Relaxed point defects in MgCr2S4 (C2/m)

Each is one defect in a periodic cell, named by the atoms that it adds and removes. Nearby atoms may have rearranged, and its site needn't be the most stable one. Unless it was free, the lattice is the bulk crystal's, which may come from another functional.

One Cr vacancy (Cr19Mg10S40, net moment 1.3 μB), relaxed in r2SCAN:
69
Lattice="3.9132 -8.7582 5.4331 3.9132 8.7582 5.4331 2.4316 0 21.5323" pbc="T T T"
S 0.343 0 2.624
Cr 1.242 -1.686 3.844
Cr 1.242 1.686 3.844
S 1.982 -3.497 5.464
S 1.986 0 5.477
S 1.982 3.497 5.464
S 4.39 -5.283 7.913
S 4.427 -1.751 7.927
S 4.427 1.751 7.927
S 4.39 5.283 7.913
Cr 5.148 -3.525 9.332
Cr 5.195 0 9.349
Cr 5.148 3.525 9.332
S 3.136 -3.488 10.705
S 3.182 0 10.711
S 3.136 3.488 10.705
S 5.93 -1.753 10.899
S 5.93 1.753 10.899
Cr 3.9 -5.255 12.28
Cr 3.919 -1.754 12.271
Cr 3.919 1.754 12.271
Cr 3.9 5.255 12.28
S 4.635 -7.004 13.678
S 4.652 -3.509 13.691
S 4.66 0 13.688
S 4.652 3.509 13.691
S 4.635 7.004 13.678
Cr 2.469 0 14.672
Mg 5.108 -7.074 16.185
Mg 5.131 -3.53 16.201
S 3.227 -1.755 16.248
S 7.058 -1.763 16.152
Mg 5.141 0 16.197
S 3.227 1.755 16.248
S 7.058 1.763 16.152
Mg 5.131 3.53 16.201
Mg 5.108 7.074 16.185
Cr 7.804 0 17.717
S 5.642 -7.011 18.695
S 5.633 -3.508 18.696
S 5.616 0 18.698
S 5.633 3.508 18.696
S 5.642 7.011 18.695
Cr 6.378 -5.252 20.105
Cr 6.352 -1.737 20.127
Cr 6.352 1.737 20.127
Cr 6.378 5.252 20.105
S 4.304 -1.851 21.398
S 4.304 1.851 21.398
Mg 2.646 0 21.567
S 7.121 -3.49 21.681
S 7.143 0 21.665
S 7.121 3.49 21.681
Cr 5.079 -3.442 23.013
Cr 5.079 3.442 23.013
S 5.836 -5.199 24.43
S 5.836 5.199 24.43
S 5.768 -1.713 24.501
S 5.768 1.713 24.501
Mg 6.372 -5.247 26.893
S 8.29 -3.484 26.916
Mg 6.361 -1.761 26.948
S 8.291 0 26.919
Mg 6.361 1.761 26.948
S 8.29 3.484 26.916
Mg 6.372 5.247 26.893
Cr 9.045 -1.755 28.487
Cr 9.045 1.755 28.487
S 9.8 0 29.903
